Relaxed crystal structures

La3CS2 (Fddd), relaxed in r2SCAN:
{"group": "Fddd", "origin": 2, "cell": {"a": 8.241, "b": 11.599, "c": 24.355}, "sites": [["La", "16e", 0.3473, 0.125, 0.125], ["La", "32h", 0.1124, 0.3619, 0.2139], ["C", "16g", 0.125, 0.125, 0.0408], ["S", "16g", 0.125, 0.125, 0.377], ["S", "16g", 0.125, 0.125, 0.5443]]}

La4PS3 (I4/mmm), relaxed in r2SCAN:
{"group": "I4/mmm", "cell": {"a": 5.933, "c": 11.863}, "sites": [["La", "4c", 0, 0.5, 0], ["La", "4e", 0, 0, 0.2471], ["P", "2a", 0, 0, 0], ["S", "2b", 0, 0, 0.5], ["S", "4d", 0, 0.5, 0.25]]}

La6Al3S14 (P3), relaxed in r2SCAN:
{"group": "P3", "cell": {"a": 10.254, "c": 5.938}, "sites": [["La", "3d", 0.0347, 0.4678, 0], ["La", "3d", 0.2967, 0.1996, 0.5012], ["Al", "1a", 0, 0, 0.0799], ["Al", "1b", "1/3", "2/3", 0.5829], ["Al", "1c", "2/3", "1/3", 0.7336], ["S", "1a", 0, 0, 0.7087], ["S", "1b", "1/3", "2/3", 0.2112], ["S", "3d", 0.0805, 0.2308, 0.2253], ["S", "3d", 0.186, 0.7503, 0.7281], ["S", "3d", 0.4366, 0.2483, 0.9614], ["S", "3d", 0.5181, 0.1027, 0.5066]]}

Sc4C2S (Cmcm), relaxed in r2SCAN:
{"group": "Cmcm", "cell": {"a": 3.409, "b": 11.19, "c": 11.389}, "sites": [["Sc", "4a", 0, 0, 0], ["Sc", "4c", 0, 0.4351, 0.25], ["Sc", "8f", 0, 0.2602, 0.608], ["C", "8f", 0, 0.366, 0.0623], ["S", "4c", 0, 0.1089, 0.25]]}

Sc4C2S (R-3m), relaxed in r2SCAN:
{"group": "R-3m", "cell": {"a": 3.41, "c": 34.319}, "sites": [["Sc", "6c", 0, 0, 0.1205], ["Sc", "6c", 0, 0, 0.3831], ["C", "6c", 0, 0, 0.2461], ["S", "3a", 0, 0, 0]]}

Hf3C2S (P63/mmc), relaxed in r2SCAN:
{"group": "P6_3/mmc", "cell": {"a": 3.359, "c": 17.311}, "sites": [["Hf", "2a", 0, 0, 0], ["Hf", "4f", "1/3", "2/3", 0.1438], ["C", "4f", "1/3", "2/3", 0.5792], ["S", "2b", 0, 0, 0.25]]}

La6In2C (Fm-3m), relaxed in r2SCAN:
{"group": "Fm-3m", "cell": {"a": 10.331}, "sites": [["La", "24e", 0.2441, 0, 0], ["In", "8c", 0.25, 0.25, 0.25], ["C", "4a", 0, 0, 0]]}
